Relaxed structures from a DFT study of gaseous CH3F; name: fluoromethane

They can include metastable forms and fragments. An ion may have rearranged or come apart. Learned potentials proposed many of the starting structures.

The cation of CH3F (1 C, 1 F and 3 H atoms, charge +1, doublet), relaxed in ωB97X-D3(BJ):
5
pbc="F F F"
C -0.011 0.138 -0.031
H 0.765 -0.721 -0.215
H 0.358 1.159 0.058
H -0.051 -0.527 0.934
F -1.061 -0.049 -0.745
